Relaxed structures: amorphous Hf66Y21Si13 oxynitride with 33% N

A learned potential made each cell by melting and quenching, and DFT then relaxed it at 0 K.

A cell of the glass, with its volume free (Hf25N20O42Si5Y8), relaxed in r2SCAN+rVV10:
100
Lattice="11.0703 0 0 0 11.0703 0 0 0 11.0703" pbc="T T T"
Hf 3.636 7.963 0.024
Hf 9.061 0.109 0.061
Hf 0.618 2.044 0.11
N 9.479 7.211 0.142
Si 3.671 4.834 0.323
O 7.073 0.333 0.406
Y 0.527 6.331 0.599
N 2.068 0.214 0.667
O 7.052 3.671 1.057
O 5.287 8.491 1.146
O 2.275 5.142 1.178
Y 8.373 5.37 1.381
Si 9.568 8.25 1.483
O 10.194 1.565 1.594
O 4.837 2.004 1.576
N 9.609 9.928 1.557
O 4.591 4.816 1.703
Hf 1.786 9.483 1.791
O 1.595 2.56 1.854
O 2.927 7.788 1.996
O 10.386 4.985 2.086
Hf 3.157 1.223 2.189
O 0.056 7.913 2.202
O 8.436 7.515 2.479
Hf 5.786 3.529 2.719
Hf 10.865 3.209 2.933
N 3.506 10.279 2.882
Hf 3.023 5.202 3.22
Hf 4.695 8.432 3.203
Hf 10.059 0.018 3.307
O 7.253 4.838 3.354
O 0.933 10.114 3.472
O 4.396 6.55 3.823
O 8.302 0.814 3.935
O 5.602 1.855 4.076
N 1.409 3.879 4.159
N 4.24 3.926 4.186
Hf 0.39 8.08 4.251
N 0.013 1.523 4.394
N 2.889 1.476 4.429
Hf 8.273 8.088 4.413
N 6.449 9.182 4.392
O 1.687 6.454 4.487
N 9.767 9.476 4.623
Hf 6.506 0.187 4.749
N 9.744 3.953 4.66
Hf 2.756 10.344 4.831
Si 1.455 2.307 4.939
Si 4.283 2.439 5.004
N 9.998 6.813 4.988
O 3.613 8.574 4.977
Hf 8.04 5.109 5.144
Hf 0.162 5.175 5.29
Y 9.147 2.041 5.744
N 7.146 6.837 5.696
O 4.614 10.729 5.742
O 1.135 9.219 5.807
Y 3.546 6.633 6.108
O 7.461 3.621 6.283
N 7.23 0.83 6.493
Hf 6.355 8.51 6.544
N 4.573 2.309 6.649
O 1.511 2.434 6.583
Hf 10.282 9.276 6.654
N 8.345 8.857 7.11
O 10.012 0.118 7.2
O 0.409 5.357 7.274
O 4.994 7.465 7.513
Hf 6.409 2.511 7.602
O 3.976 5.079 7.61
O 10.042 2.782 7.707
O 2.184 7.338 7.653
Y 4.301 11.035 7.859
O 2.065 0.069 8.102
Hf 0.408 1.346 8.071
Hf 8.015 10.82 8.096
Si 0.852 6.714 8.188
O 10.728 7.863 8.185
O 6.165 9.941 8.273
Y 3.298 3.195 8.351
O 9.02 5.611 8.826
Hf 5.407 5.911 8.827
O 6.17 4.054 8.985
Hf 10.447 4.301 8.965
O 7.637 1.513 9.099
O 4.891 1.596 9.051
O 1.228 2.798 9.29
Hf 8.775 7.606 9.261
O 0.78 5.847 9.576
O 6.798 7.335 9.584
O 3.894 9.627 9.901
N 8.535 9.698 9.86
N 10.98 0.489 9.958
Hf 1.768 10.281 9.994
N 4.12 6.137 10.401
Y 6.308 9.542 10.527
O 3.715 3.467 10.572
Y 6.089 2.266 10.754
O 10.387 3.645 10.836
N 1.575 8.514 10.924

A cell of the glass, with its volume free (Hf24N20O40Si5Y8), relaxed in r2SCAN+rVV10:
97
Lattice="10.942 0 0 0 10.942 0 0 0 10.942" pbc="T T T"
N 10.256 7.524 0.367
O 4.161 0.887 0.578
Hf 8.043 2.712 0.636
N 3.465 3.582 0.673
Hf 0.047 3.937 0.667
O 4.571 8.728 0.722
Hf 8.962 9.174 0.725
O 1.045 2.161 0.797
O 6.118 3.249 0.816
Si 2.753 5.153 0.83
O 4.004 6.154 1.216
O 9.136 4.429 1.255
O 1.46 8.459 1.391
O 7.135 9.78 1.518
N 10.214 10.704 1.469
N 1.249 5.33 1.627
Hf 4.607 2.379 2.027
Y 1.77 10.642 2.077
Hf 0.043 7.09 2.242
O 8.704 2.104 2.393
O 9.222 8.224 2.542
Y 4.732 7.68 2.634
O 5.742 0.571 2.97
Si 6.799 10.248 3.07
O 3.079 1.562 3.165
Hf 9.726 0.543 3.3
O 5.346 3.422 3.536
O 3.237 9.433 3.451
Y 8.951 3.949 3.686
O 9.845 5.921 3.666
O 6.22 6.241 3.711
O 6.059 8.967 3.754
O 0.13 3.523 3.906
N 0.693 0.447 3.965
O 0.887 7.556 4.065
N 8.147 10.371 4.112
Y 8.012 7.53 4.151
O 3.61 6.769 4.365
Hf 1.556 2.264 4.515
Y 4.125 0.164 4.565
Hf 4.723 4.972 4.573
Y 0.942 5.409 4.927
Hf 2.492 8.267 4.884
O 8.993 1.845 5.02
N 2.798 4.085 4.997
O 8.175 4.804 5.693
Hf 7.56 0.041 6.02
O 5.604 10.732 6.014
O 3.082 1.554 6.108
O 8.958 7.319 6.155
Si 9.764 1.785 6.448
N 0.469 2.119 6.443
N 5.205 4.564 6.525
N 3.111 9.542 6.505
Si 9.096 5.808 6.661
O 1.796 7.218 6.686
O 6.919 1.952 6.823
O 10.596 5.214 6.813
Hf 3.464 3.459 6.968
Hf 6.997 3.867 7.18
O 7.645 9.258 7.154
N 9.182 0.434 7.341
Hf 1.666 0.614 7.403
O 9.119 2.972 7.485
Si 1.99 8.691 7.533
N 0.668 9.755 7.479
O 1.845 4.386 7.716
Hf 4.716 10.302 7.789
Hf 9.659 9.28 7.961
O 8.199 5.639 8.073
Y 6.712 7.505 8.278
Hf 0.01 3.338 8.382
Hf 1.328 6.139 8.574
N 10.588 7.457 8.646
O 3.292 0.349 8.737
O 6.238 0.325 8.746
Hf 7.883 1.489 8.821
N 4.001 2.968 8.942
N 1.08 1.738 9.038
N 5.096 8.755 8.998
N 2.318 8.052 9.1
O 6.92 3.368 9.206
O 5.409 6.027 9.552
N 0.027 4.916 9.771
Hf 9.443 6.427 9.873
N 9.914 9.961 9.861
O 7.949 7.924 9.977
N 9.574 2.479 10.115
Hf 5.092 4.098 10.15
Hf 2.814 1.816 10.246
O 2.654 5.733 10.172
Hf 4.055 7.451 10.228
Hf 0.786 8.795 10.396
Hf 10.734 0.797 10.617
O 7.531 0.926 10.803
Y 5.701 10.429 10.802
O 1.606 10.66 10.77

A cell of the glass, with its volume free (Hf25N20O40Si4Y8), relaxed in r2SCAN+rVV10:
97
Lattice="10.8727 0 0 0 10.8727 0 0 0 10.8727" pbc="T T T"
Hf 3.304 1.395 0.033
Y 6.931 0.746 0.124
N 2.524 3.424 0.061
O 1.206 1.113 0.214
N 2 7.093 0.162
Hf 0.402 3.092 0.521
N 7.975 7.227 0.557
Hf 10.577 10.714 0.573
O 10.671 5.155 0.895
O 4.285 5.406 0.935
O 7.608 4.573 1.097
O 8.647 10.109 1.112
O 9.702 1.845 1.188
Hf 2.922 8.7 1.214
Y 6.031 6.321 1.534
O 0.849 9.09 1.743
N 4.237 1.598 1.846
O 4.845 8.256 1.755
Hf 0.622 6.785 1.857
N 7.101 2.255 2.225
Y 3.832 3.822 2.293
O 6.499 10.775 2.399
O 1.419 2.958 2.461
Si 7.332 3.934 2.604
Y 7.723 8.69 2.565
O 10.814 0.333 2.718
Si 5.714 1.337 2.75
O 2.537 7.224 2.767
N 9.769 7.632 2.84
Hf 8.718 0.937 2.888
O 3.187 9.902 3.031
N 5.836 4.631 3.143
Y 2.092 0.873 3.35
N 0.463 5.398 3.514
O 6.215 7.36 3.749
Hf 10.742 9.338 3.698
Si 1.089 3.881 3.759
N 8.413 4.655 3.825
Hf 4.512 8.628 3.838
O 8.8 9.965 3.915
O 5.332 1.663 4.271
O 2.676 4.205 4.255
Hf 9.831 6.48 4.503
O 8.595 1.812 4.582
Y 2.123 6.433 4.718
O 0.311 2.912 4.789
Hf 6.656 5.57 4.864
O 5.516 9.899 4.946
O 1.114 10.614 5.038
N 0.501 7.916 5.076
O 2.855 1.792 5.319
Hf 9.1 3.456 5.489
O 3.444 8.024 5.501
O 8.137 7.119 5.646
Hf 4.706 0.7 5.929
N 5.095 5.314 6.196
Hf 3.352 3.697 6.268
Hf 0.962 1.591 6.45
O 10.198 5.288 6.384
Y 7.199 9.345 6.404
Hf 1.76 9.208 6.493
N 7.661 4.514 6.55
O 2.534 5.557 6.615
O 8.955 10.547 6.624
O 3.395 10.421 6.908
N 10.075 2.514 7.143
N 4.927 2.66 7.227
Hf 4.095 6.822 7.293
N 6.069 0.225 7.441
N 1.864 3.067 7.487
Hf 8.639 6.323 7.584
O 5.554 8.15 7.562
O 0.244 8.395 7.578
O 0.889 10.856 7.665
Hf 6.088 4.383 7.817
Hf 0.304 4.331 8.012
Hf 9.983 10.007 8.107
O 2.719 8.116 8.219
O 8.374 8.384 8.21
Si 5.7 1.609 8.327
Hf 9.006 2.17 8.781
Y 4.588 9.766 8.829
O 6.994 2.551 8.905
O 4.531 5.512 8.869
O 1.617 5.57 8.906
O 7.471 5.443 9.043
N 10.024 6.265 9.053
Hf 0.878 7.437 9.259
N 9.18 0.351 9.667
N 10.121 3.545 9.716
N 4.94 1.176 9.759
O 10.491 8.988 10.147
Hf 8.267 8.772 10.234
O 6.494 9.649 10.222
Hf 3.047 5.274 10.268
Hf 8.897 5.467 10.638
O 3.188 10.117 10.698

A cell of the glass, with its volume free (Hf25N20O42Si5Y8), relaxed in r2SCAN+rVV10:
100
Lattice="10.8528 0 0 0 10.8528 0 0 0 10.8528" pbc="T T T"
O 5.679 7.767 0.08
O 4.484 2.001 0.239
O 4.14 5.29 0.261
N 2.028 1.415 0.407
N 6.326 10.493 0.415
Y 6.695 5.742 0.497
Hf 1.937 8.391 0.477
Hf 10.144 5.342 0.606
Y 9.293 8.565 1.033
Si 6.145 8.966 1.11
Hf 0.578 0.299 1.348
O 0.225 7.257 1.288
N 8.079 1.758 1.387
Si 3.262 2.083 1.367
O 6.156 3.58 1.36
Hf 5.999 1.41 1.556
O 7.338 8.07 1.886
O 2.756 3.538 1.961
O 8.336 5.256 1.987
N 2.776 7.313 2.122
Hf 3.819 5.397 2.266
N 0.077 4.991 2.476
O 5.767 5.883 2.483
O 5.215 9.162 2.463
O 4.009 1.259 2.564
N 1.813 9.938 2.576
O 9.672 10.188 2.581
N 0.335 1.716 3.006
Hf 9.054 1.44 3.102
Hf 6.812 3.949 3.186
Hf 1.073 6.741 3.234
Hf 3.522 8.942 3.358
Hf 1.158 3.649 3.476
O 6.663 1.815 3.578
O 8.745 3.318 3.786
O 4.796 3.846 3.835
O 2.449 5.29 3.827
Hf 9.352 5.237 3.936
Hf 6.349 7.27 3.936
O 9.985 7.332 3.869
Hf 1.677 0.419 4.188
O 4.296 7.301 4.234
O 7.609 8.704 4.535
Hf 9.57 9.273 4.518
N 7.371 5.55 4.676
O 8.608 0.366 4.762
O 2.503 2.445 4.797
Si 4.09 3.029 5.047
O 3.177 10.194 5.023
N 0.162 4.6 5.152
O 1.388 7.385 5.386
N 0.287 10.45 5.368
O 5.812 10.233 5.52
Hf 6.858 1.167 5.634
N 4.886 1.91 6.031
O 5.898 7.254 6.015
O 3.833 4.183 6.218
Y 3.514 6.531 6.176
O 9.163 8.552 6.533
O 8.054 2.557 6.558
Hf 0.145 6.165 6.602
Hf 7.115 8.991 6.588
Y 9.733 0.882 6.766
Y 1.636 3.341 6.824
Hf 7.105 5.774 6.825
Hf 4.313 10.575 6.857
Y 1.305 9.288 7.077
O 3.422 8.588 7.17
N 7.707 0.027 7.254
N 9.082 5.575 7.436
O 1.718 5.418 7.514
O 2.567 0.279 7.821
N 10.608 2.747 7.821
Hf 4.841 3.048 7.886
O 6.55 4.246 8.027
O 7.2 7.413 8.093
O 0.185 7.611 8.087
O 5.657 9.507 8.104
Hf 8.783 3.578 8.19
O 4.308 5.949 8.269
O 10.783 10.567 8.283
N 5.097 1.109 8.556
Hf 9.114 7.663 8.665
N 2.936 3.128 8.807
Y 4.444 8.001 9.13
Hf 6.882 0.04 9.158
O 7.782 1.891 9.446
Hf 2.856 5.223 9.536
Hf 3.372 0.766 9.667
N 8.709 9.471 9.701
Si 10.154 10.399 9.762
Y 0.683 2.768 9.888
O 2.447 7.209 9.862
O 3.318 9.693 10.335
N 9.337 3.713 10.372
O 1.025 4.864 10.476
O 8.884 6.693 10.486
N 10.102 1.062 10.597
Si 8.77 2.134 10.773
N 0.333 9.575 10.844

A cell of the glass, with its volume free (Hf24N20O40Si5Y8), relaxed in r2SCAN+rVV10:
97
Lattice="10.8616 0 0 0 10.8616 0 0 0 10.8616" pbc="T T T"
Hf 6.637 0.757 0.064
N 0.657 1.113 0.056
O 2.31 3.388 0.14
O 2.085 6.209 0.259
O 10.273 6.381 0.367
O 7.492 6.657 0.409
O 5.266 8.051 0.585
O 5.979 2.725 0.694
N 9.321 3.742 0.776
Hf 0.63 4.409 0.832
Hf 9.739 1.744 0.962
O 5.094 10.664 0.99
Hf 8.932 7.898 1.388
O 10.805 8.642 1.543
Y 1.474 10.216 1.521
Hf 5.602 6.133 1.649
O 7.855 1.212 1.781
Si 2.415 6.389 1.911
N 7.784 9.494 2.035
O 3.756 5.515 2.154
Hf 5.748 9.224 2.297
O 0.185 3.071 2.392
O 2.34 1.005 2.54
Hf 6.784 2.819 2.533
O 10.359 0.559 2.634
N 1.033 5.619 2.593
N 2.401 7.951 2.596
N 6.693 4.829 2.856
Y 9.504 4.937 3.097
N 9.201 7.114 3.217
N 5.535 7.381 3.293
Hf 8.626 10.715 3.52
O 5.359 2.035 3.607
Hf 0.511 7.636 3.573
Hf 0.794 1.797 3.849
N 4.482 9.946 3.793
Hf 3.666 0.929 4.033
N 8.021 1.848 4.256
Hf 3.716 8.122 4.347
O 2.454 2.771 4.36
Hf 5.805 5.697 4.583
N 10.285 9.396 4.56
Y 2.088 4.787 4.738
O 1.656 0.153 4.89
O 3.847 5.981 4.903
O 7.533 9.596 4.909
O 8.675 4.371 4.965
O 0.153 6.079 4.975
Hf 8.627 7.991 5.07
Si 8.975 2.781 5.366
N 1.778 8.271 5.396
N 10.65 2.598 5.532
Si 0.837 9.723 5.529
Hf 6.248 2.091 5.591
O 5.952 4.088 5.849
O 7.197 6.558 5.764
O 4.296 1.54 5.886
O 4.37 8.218 6.282
N 7.998 2.731 6.797
O 6.513 0.578 6.892
Hf 7.753 4.858 6.917
N 9.529 7.75 6.923
O 1.614 4.644 6.99
Hf 0.165 6.362 6.967
O 0.961 9.938 7.18
Y 5.85 9.435 7.319
Hf 2.743 8.573 7.458
Hf 0.158 3.277 7.611
N 9.698 4.912 7.634
O 8.852 10.19 7.876
Y 3.796 1.518 7.956
N 3.81 10.198 8.08
Hf 8.018 1.163 8.185
Si 8.934 8.599 8.223
O 9.988 1.724 8.295
N 1.521 7.074 8.425
O 7.416 8.068 8.548
O 4.187 3.654 8.579
O 1.744 2.156 8.653
N 6.952 5.155 8.829
O 4.468 7.858 8.906
Y 0.055 10.77 9.032
Y 2.569 5.037 9.145
O 6.431 1.973 9.201
O 6.148 10.249 9.508
O 0.422 4.403 9.601
O 9.92 8.606 9.566
Hf 6.09 7.01 9.696
Hf 5.71 3.802 9.761
Y 9.044 5.154 9.94
Hf 4.099 9.763 10.1
O 3.414 1.028 10.229
O 8.63 0.795 10.258
Si 2.034 1.911 10.334
Hf 0.855 7.688 10.273
N 2.043 9.315 10.36
O 4.94 5.485 10.593

A cell of the glass, with its volume free (Hf26N21O41Si5Y7), relaxed in r2SCAN+rVV10:
100
Lattice="10.8729 0 0 0 10.8729 0 0 0 10.8729" pbc="T T T"
O 6.768 0.881 0.084
O 3.981 2.891 0.19
O 6.287 3.954 0.458
Hf 4.436 5.027 0.543
O 4.065 10.719 0.527
O 5.328 6.929 0.617
Hf 8.535 7.794 0.621
O 9.186 9.762 0.66
Hf 10.808 0.085 0.816
Y 0.635 5.989 0.776
O 8.738 3.765 0.905
Hf 6.051 9.957 1.126
N 1.446 1.493 1.322
Hf 3.422 1.421 1.502
Y 7.359 2.198 1.872
Hf 10.564 3.028 1.892
O 9.474 6.466 1.929
O 9.367 1.268 2.126
N 7.315 8.443 2.188
O 0.957 4.464 2.364
O 4.666 9.062 2.37
Hf 5.676 7.266 2.533
O 6.67 0.234 2.633
O 1.485 7.034 2.561
N 4.304 5.313 2.657
O 0.216 10.081 2.781
O 6.92 5.491 2.858
O 5.589 3.009 3.023
Y 8.614 10.179 3.365
N 3.579 0.802 3.451
Si 5.622 4.616 3.487
O 9.216 3.982 3.585
O 0.396 2.208 3.693
Y 2.269 5.248 3.848
Hf 8.745 6.041 3.75
Hf 0.693 8.26 3.842
Hf 1.512 0.547 3.875
O 9.532 8.151 4.021
O 4.836 7.552 4.335
Hf 4.188 9.557 4.303
N 2.203 9.454 4.55
Hf 5.064 1.771 4.631
O 7.135 1.777 4.806
Hf 9.972 2.94 5.141
N 5.873 4.861 5.135
O 7.49 7.1 5.061
O 1.592 6.822 5.286
N 9.847 0.836 5.499
O 5.201 10.856 5.545
N 3.812 3.139 5.564
N 0.799 3.982 5.64
O 9.809 6.114 5.585
O 7.887 9.798 5.57
O 1.754 0.937 5.833
Hf 5.72 6.878 5.99
Hf 8.956 8.171 6.1
O 0.05 8.904 6.083
Hf 7.965 0.866 6.316
O 4.119 8.587 6.305
Si 4.916 4.169 6.367
Hf 2.132 8.423 6.513
Hf 2.061 2.828 6.675
Hf 0.45 5.577 6.948
O 4.342 5.657 6.949
N 8.744 2.809 7.044
Hf 0.201 0.238 7.07
N 5.86 3.25 7.454
Si 7.451 3.748 7.643
O 7.62 5.391 7.566
O 6.496 7.918 7.575
Y 5.347 9.951 7.577
N 2.233 4.367 8.008
O 9.323 7.395 8.024
O 1.655 9.812 7.97
N 1.426 7.147 8.05
O 7.017 0.517 8.203
N 0.682 1.945 8.186
N 9.63 10.091 8.271
N 10.125 4.917 8.519
Si 8.812 5.949 8.622
N 4.017 0.586 8.67
Hf 3.09 6.048 8.762
Hf 0.085 8.585 8.936
Hf 9.953 2.87 9.004
N 4.119 8.403 9.148
O 7.777 3.446 9.345
Y 5.525 2.012 9.405
O 5.008 5.533 9.448
Hf 5.886 7.398 9.509
Hf 3.042 10.037 9.673
Hf 8.237 10.642 9.718
Y 2.049 3.186 9.925
N 7.946 6.065 10.151
O 9.653 1.212 10.311
N 7.035 8.99 10.294
O 10.396 7.565 10.545
O 1.06 9.81 10.457
N 2.579 5.374 10.644
Si 7.706 4.459 10.728
O 0.147 3.606 10.767
